Relaxed structures from a DFT study of an N vacancy near the interface of SiO2 on Si3N4

They can include metastable forms and reference structures, such as a clean host or a free molecule. Learned potentials proposed many of the starting structures, and made any amorphous part.

A periodic cell (H22N161O150Si194, charge +1), relaxed in HSE06:
527
Lattice="11.3 11.3 0 -11.3 11.3 0 0.0291 0.0511 25.4063" pbc="T T T"
O -4.991 10.143 0.129
O 6.311 10.151 0.141
Si -4.428 8.623 0.238
Si 6.87 8.628 0.245
Si -8.077 9.733 0.297
Si 3.22 9.739 0.309
O -0.797 10.587 0.326
O 10.493 10.591 0.34
N 1.803 17.781 0.349
O -2.29 5.907 0.363
N 1.8 6.482 0.351
N -0.575 7.873 0.44
O -2.28 17.2 0.367
N -0.573 19.177 0.441
Si -1.659 2.26 0.709
Si -1.648 13.563 0.694
O 4.995 5.932 0.8
N -7.101 8.372 0.808
N 4.199 8.379 0.814
O 5.003 17.223 0.793
N 1.684 9.274 0.883
N 1.684 20.576 0.875
O -0.214 2.962 0.963
O -0.202 14.262 0.957
Si 1.156 2.039 1.072
N -7.513 11.15 1.074
N 3.786 11.154 1.091
Si 1.165 13.334 1.066
Si -5.169 16.113 1.088
Si 6.136 16.101 1.083
N -2.998 3.099 1.297
Si 3.488 3.844 1.325
Si -5.78 10.917 1.27
Si 5.517 10.917 1.284
N -2.985 14.405 1.285
Si 3.49 15.142 1.33
Si -1.284 6.619 1.41
Si -1.28 17.924 1.411
N -5.018 12.344 1.604
N 6.275 12.343 1.627
O -8.737 13.857 1.683
O 2.566 13.854 1.685
N -6.203 14.825 1.722
N 5.098 14.819 1.728
N -4.666 7.968 1.828
N 6.632 7.97 1.832
N -2.02 12.183 1.828
Si -0.667 11.134 1.881
Si 10.628 11.135 1.894
N 9.276 12.184 1.855
N -0.087 5.516 2.005
Si 1.532 6.145 1.971
N -0.081 16.824 2.007
Si 1.539 17.446 1.97
Si -3.511 12.905 2.064
Si 7.781 12.903 2.085
N 0.679 0.896 2.227
N 0.692 12.188 2.214
N 2.725 4.978 2.336
N 2.729 16.275 2.342
N -4.183 5.286 2.431
Si -6.26 8.425 2.368
Si 5.04 8.428 2.375
N -4.179 16.593 2.433
Si 1.313 9.2 2.577
Si 1.316 20.504 2.571
Si -5.766 13.464 2.704
Si 5.525 13.464 2.726
Si -3.26 3.899 2.805
N -6.087 10.065 2.789
N 5.214 10.066 2.802
Si -3.252 15.201 2.792
Si -3.899 6.926 2.949
N -2.144 7.099 2.904
H -1.018 9.064 2.948
N -0.307 9.781 2.857
Si -7.535 11.028 2.864
Si 3.766 11.029 2.883
N -2.138 18.423 2.899
H -1.012 20.36 2.938
N -0.303 21.082 2.87
Si -3.893 18.234 2.954
N 1.48 7.551 3.087
N 1.491 18.857 3.077
N -4.212 13.852 3.399
N 7.081 13.853 3.42
Si -0.31 4.617 3.451
H 3.634 6.9 3.479
N -8.906 10.198 3.506
N 2.397 10.188 3.512
Si -0.305 15.93 3.453
H 3.638 18.195 3.47
N -6.983 12.572 3.604
N 4.314 12.575 3.639
N 0.888 3.429 3.74
N -1.799 3.844 3.734
N -6.886 7.5 3.689
N 4.414 7.501 3.694
N 0.886 14.731 3.744
N -1.797 15.167 3.728
Si 0.716 1.703 3.835
Si 2.39 4.245 3.839
Si 0.721 12.997 3.823
Si 2.389 15.546 3.85
H -1.573 1.826 4.102
H -1.561 13.168 4.102
N -0.819 12.58 4.442
N -0.813 1.296 4.496
Si -1.64 6.694 4.534
Si -1.628 18.038 4.533
N -0.13 5.985 4.646
N -4.463 7.364 4.583
N 6.841 7.395 4.582
N -0.126 17.312 4.643
N 2.42 5.664 4.734
Si 1.349 6.914 4.727
N 2.421 16.974 4.731
Si 1.356 18.23 4.718
N 1.968 12.44 4.904
N -9.322 12.455 4.896
N 3.456 3.532 4.97
N 3.432 14.83 5.005
N -2.853 5.528 5.132
Si -9.386 10.733 5.09
Si 1.909 10.713 5.095
Si -7.754 13.17 5.066
Si 3.527 13.165 5.107
N -2.84 16.876 5.116
Si -6.048 7.213 5.156
Si 5.258 7.222 5.158
H 7.423 13.749 5.194
H -3.831 13.757 5.161
Si -2.254 3.993 5.45
Si -2.244 15.338 5.44
N 0.347 10.399 5.67
N 0.362 21.747 5.716
N -2.024 7.747 5.849
Si -0.99 11.592 5.762
Si 10.311 11.628 5.832
Si 3.328 4.982 5.947
Si -3.508 6.828 5.924
N -3.187 14.007 5.922
Si -3.496 18.168 5.921
N -2.015 19.104 5.856
N 4.877 5.681 6.013
N 8.063 13.994 5.961
Si 3.305 16.296 5.963
N 4.861 16.98 6.029
N 1.874 7.672 6.225
N 3.074 10.126 6.245
N -8.218 10.159 6.24
N -2.338 10.644 6.247
H -5.686 10.693 6.16
N 1.87 19.012 6.207
H -0.401 4.928 6.339
N 8.945 10.703 6.322
H 5.553 10.677 6.432
H -0.442 16.322 6.369
N -6.22 8.293 6.546
N -1.08 4.235 6.632
N 5.082 8.282 6.563
N -7.067 12.827 6.62
N -1.109 15.612 6.646
N 4.168 12.829 6.693
Si -7.93 8.536 6.789
Si 3.367 8.507 6.806
Si -6.908 11.118 6.836
Si -1.979 9.055 6.881
Si -1.977 20.4 6.918
Si 4.272 11.124 6.971
N -0.563 12.137 7.307
N -0.54 0.846 7.387
N 2.306 5.119 7.373
N -4.297 6.549 7.4
Si 0.363 10.626 7.376
N 2.271 16.482 7.374
Si -5.48 16.57 7.403
Si 5.786 16.575 7.433
N -4.279 17.861 7.394
Si 0.422 21.967 7.416
Si -3.791 13.783 7.499
Si 7.442 13.788 7.538
N -5.201 14.844 7.569
N 6.045 14.841 7.646
Si 1.857 6.753 7.741
N -3.581 9.151 7.728
Si -3.26 10.879 7.713
Si 1.841 18.111 7.734
Si -4.958 8.14 7.843
N 7.718 9.166 7.772
Si 7.985 10.9 7.779
N -4.44 12.145 7.816
Si 6.342 8.134 7.856
N -0.524 9.262 7.943
N 6.79 12.168 7.934
Si -6.577 13.84 8.004
N -0.497 20.625 7.982
N 1.63 11.499 8.149
Si 4.654 13.85 8.09
Si -1.043 3.789 8.241
Si -1.039 15.1 8.235
N 3.194 7.648 8.326
N -9.633 11.564 8.251
N 0.583 14.452 8.278
N 3.184 19 8.313
N 0.576 3.134 8.357
Si 0.53 12.786 8.408
Si 0.518 1.486 8.504
N -2.399 2.738 8.507
N -2.363 14.018 8.494
Si 1.989 4.014 8.634
N -6.938 10.805 8.552
Si 1.943 15.374 8.629
N 4.202 10.832 8.698
N 4.938 5.5 8.836
N -8.018 14.29 8.849
N 0.613 6.925 8.937
N 3.249 14.398 8.889
N 4.903 16.844 8.855
N 0.612 18.306 8.956
Si -5.535 11.661 9.135
N -2.407 11.164 9.175
N 8.854 11.203 9.246
Si 5.63 11.672 9.233
Si 0.256 8.576 9.289
Si 0.318 19.96 9.31
Si -6.992 7.026 9.432
Si 4.324 6.968 9.435
Si -8.494 10.992 9.387
Si 2.585 10.957 9.438
N -5.669 8.149 9.457
N 5.631 8.118 9.469
N -1.067 4.846 9.58
Si -1.886 12.764 9.576
Si 9.308 12.825 9.626
N -6.054 13.177 9.59
H -5.963 16.249 9.587
N -1.072 16.187 9.564
H 5.269 16.283 9.614
N 5.067 13.159 9.712
N 1.698 9.526 9.865
N -9.468 9.591 9.869
H -1.972 5.066 9.968
N -0.209 12.563 9.968
H -1.971 16.295 10.009
N -0.278 1.29 10.091
N 1.731 4.791 10.151
Si 0.275 5.713 10.189
N 1.686 16.157 10.153
Si 0.24 17.082 10.183
N 6.417 10.645 10.305
N -4.81 10.657 10.274
Si -7.589 13.459 10.33
Si 3.535 13.6 10.421
Si -3.226 11.17 10.668
Si 7.97 11.208 10.698
N 2.401 12.279 10.677
Si 5.844 9.12 10.842
Si -5.413 9.153 10.824
N -0.39 8.637 10.877
H -2.443 18.523 10.929
N -0.315 20.121 10.91
N 3.884 6.427 11.022
H -2.492 6.995 11.028
N -2.851 12.867 10.972
N 8.302 12.93 11.001
N 3.85 17.815 11.023
Si 2.951 4.944 11.328
Si 2.9 16.35 11.336
Si 0.643 12.136 11.37
Si 1.276 20.593 11.443
Si 1.172 9.175 11.458
Si -0.002 0.709 11.609
N -7.617 14.658 11.665
N 3.61 14.796 11.711
Si -1.296 18.959 11.737
N -0.12 6.207 11.825
Si -1.317 7.495 11.757
N -0.13 17.653 11.8
O -4.242 8.743 11.903
O 7.035 8.761 11.926
N 4.451 9.118 11.906
N -6.813 9.193 11.899
N -2.586 10.75 12.23
N -10.3 10.821 12.235
Si 3.755 7.574 12.299
Si -7.513 7.655 12.308
N 0.921 10.64 12.264
N 8.596 10.84 12.283
N 2.037 7.962 12.385
N 2.07 19.395 12.416
Si -2.212 12.463 12.484
Si 8.771 12.564 12.581
N -0.511 12.874 12.593
N -0.841 1.599 12.778
O 2.249 5.353 12.751
O 2.208 16.779 12.759
Si 1.164 6.555 12.918
O -5.74 15.99 12.926
Si 1.148 17.99 12.908
Si -3.852 9.925 12.992
Si 7.362 9.939 13.034
N -5.197 11.06 13.024
O 5.568 15.994 12.966
N 6 11.04 13.055
Si -6.798 14.77 13.244
N -1.696 8.128 13.302
Si 4.547 10.175 13.317
Si -6.675 10.252 13.306
Si 4.427 14.848 13.274
N -1.737 19.523 13.295
H -1.125 8.941 13.506
O -8.039 11.147 13.499
O 3.211 11.059 13.523
O -5.898 13.509 13.633
O 5.174 13.476 13.628
H -1.111 20.251 13.619
N 4.634 6.999 13.739
N -6.637 7.055 13.737
O -3.253 12.94 13.66
Si 1.649 10.699 13.799
Si -9.596 10.83 13.821
O 7.781 13.034 13.756
O -3.873 18.037 13.848
Si -5.303 5.94 13.913
O -3.854 6.718 13.861
Si -5.309 17.219 13.894
Si -4.77 12.43 13.962
Si 6.289 12.419 14.023
Si 0.101 13.158 14.14
Si -0.017 1.929 14.229
O 1.09 3.086 14.184
O 1.159 14.366 14.204
O 0.828 6.817 14.495
Si -2.897 7.902 14.5
O 0.79 18.262 14.474
Si -2.935 19.229 14.496
O 3.53 3.676 14.575
N -3.737 9.406 14.636
O 0.9 11.835 14.628
O -10.483 11.896 14.6
O 3.527 15.108 14.636
O 1.45 9.368 14.66
N 7.502 9.423 14.668
O 1.462 20.795 14.655
N 4.787 9.482 14.897
N -6.456 9.555 14.885
Si -6.794 7.925 15.224
Si 4.477 7.852 15.231
O -1.067 13.437 15.196
O -1.115 2.251 15.325
O -5.115 5.165 15.331
O -5.091 16.43 15.301
Si 2.179 3.269 15.403
Si 1.495 7.968 15.448
Si 2.196 14.599 15.44
Si 1.5 19.377 15.432
O -4.874 11.805 15.467
O 6.237 11.781 15.518
Si -5.006 10.172 15.627
Si 6.197 10.134 15.663
O 3.012 7.562 15.811
O 3.017 18.972 15.771
O -2.202 7.706 15.941
O -2.209 19.04 15.921
O -8.941 13.146 16.215
O -5.711 7.396 16.329
O 5.604 7.356 16.309
O 2.388 13.18 16.254
O 1.468 4.324 16.456
O 1.481 15.671 16.467
Si -5.008 5.97 16.724
Si -4.979 17.238 16.695
Si -1.086 13.278 16.796
O -0.819 17.107 16.836
Si -1.09 1.994 16.917
O -0.855 5.735 16.855
O 0.807 8.202 16.88
O 0.8 19.573 16.86
Si -2.036 6.767 17.245
O -5.154 9.949 17.236
O -2.57 12.826 17.163
O 8.721 12.824 17.222
Si -2.027 18.099 17.224
O 0.064 0.946 17.295
O 6.089 9.911 17.272
O 0.063 12.263 17.278
O -3.497 17.4 17.324
Si 0.184 4.649 17.446
O -3.525 6.11 17.36
Si -9.628 12.191 17.39
Si 1.666 12.184 17.375
Si 0.166 15.964 17.41
O -9.346 10.574 17.489
O 1.94 10.559 17.464
O -0.77 14.667 17.516
O -0.719 3.34 17.687
O -5.839 16.39 17.72
O 5.426 16.412 17.738
Si 1.204 9.231 18.089
Si 1.199 20.554 18.104
O -6.614 14.074 18.386
O 4.646 14.074 18.377
Si 5.792 10.737 18.647
Si -5.473 10.754 18.617
Si -3.337 13.071 18.553
Si 7.918 13.068 18.59
O -4.026 14.537 18.595
O 7.228 14.53 18.6
O -1.676 18.84 18.634
O -1.658 7.501 18.65
O -0.22 9.677 18.72
O -4.477 11.987 18.708
O 6.796 11.965 18.717
O 2.237 12.847 18.739
O -9.032 12.879 18.724
Si -5.499 15.196 18.737
Si 5.757 15.198 18.737
O -0.223 21.002 18.738
O -6.929 11.446 18.76
O 4.344 11.438 18.787
O 0.617 5.133 18.907
O 0.547 16.379 18.906
Si -7.47 12.928 19.141
Si 3.799 12.925 19.144
O 2.088 8.393 19.188
O 2.075 19.689 19.181
Si -1.335 8.834 19.541
Si -1.349 20.157 19.546
O -2.261 12.784 19.712
O 8.996 12.795 19.748
O -2.75 9.566 19.771
O 8.538 9.592 19.783
O -5.272 9.822 19.93
O 6.01 9.82 19.967
O 3.839 6.572 20.216
O -5.56 15.933 20.163
O 5.708 15.92 20.171
O 3.821 17.866 20.212
Si 0.746 4.978 20.511
Si 2.506 7.476 20.482
Si 0.718 16.264 20.504
Si 2.487 18.766 20.474
O 1.842 3.81 20.725
O -7.387 13.395 20.681
O 3.903 13.405 20.679
O 1.827 15.11 20.723
O 1.323 6.443 20.945
Si -3.938 9.831 20.855
Si 7.354 9.839 20.879
O 1.296 17.736 20.914
O -0.704 8.739 21.046
O -0.72 20.048 21.05
Si 4.841 5.615 21.079
Si 4.821 16.913 21.084
Si -2.34 12.277 21.245
O -0.642 4.542 21.286
Si 8.944 12.286 21.279
O -0.661 15.839 21.297
Si 3.134 3.239 21.513
O -3.644 11.313 21.493
O 7.643 11.318 21.529
Si 3.118 14.543 21.512
O -1.072 11.349 21.609
O 10.218 11.358 21.621
O 2.876 8.467 21.719
O 2.857 19.756 21.71
O 4 4.536 21.954
O -5.514 6.526 21.976
O 5.799 6.525 21.983
O -4.038 8.698 22.006
O 7.273 8.7 22.022
O -2.342 13.693 22.036
O 3.976 15.843 21.964
Si -0.469 9.947 22.134
O 8.96 13.705 22.061
Si -0.477 21.253 22.14
O 1.107 10.258 22.363
O 1.102 21.558 22.361
Si -1.254 3.552 22.463
Si -1.269 14.841 22.464
O -8.638 13.766 22.824
O 2.649 13.762 22.819
Si -4.494 7.392 22.872
Si 6.812 7.393 22.883
O -0.01 2.686 22.997
Si -9.125 9.207 22.959
Si 2.184 9.213 22.965
O -0.022 13.983 23.005
O -3.215 6.476 23.273
O -3.207 17.782 23.287
O -1.17 9.452 23.498
O -1.171 20.761 23.508
Si 1.407 2.947 23.686
O -1.96 4.334 23.696
Si 1.399 14.242 23.686
O -1.983 15.616 23.696
O 1.451 4.625 23.754
O 1.277 8.153 23.798
O 1.448 15.92 23.758
O 1.27 19.448 23.794
O 3.676 6.551 24.013
O 3.676 17.845 24.01
O -8.088 9.827 24.053
O 3.213 9.837 24.064
Si -2.964 5.364 24.437
N -5.186 7.78 24.392
N 6.113 7.785 24.398
Si -2.965 16.661 24.444
Si 2.539 5.511 24.585
Si 2.539 16.806 24.584
H -1.742 1.819 24.745
H -1.73 13.125 24.73
O 1.495 1.898 24.919
O 1.502 13.19 24.914
O -4.372 4.764 25.023
O -4.377 16.075 25.029
Si -6.593 7.164 25.135
Si 4.705 7.172 25.14
Si -1.339 9.268 25.089
Si -1.341 20.571 25.097
O 3.353 4.244 25.185
O 3.354 15.541 25.189
Si 1.079 7.999 25.388
O -2.855 8.882 25.358
O 8.444 8.881 25.364
Si 1.079 19.297 25.385
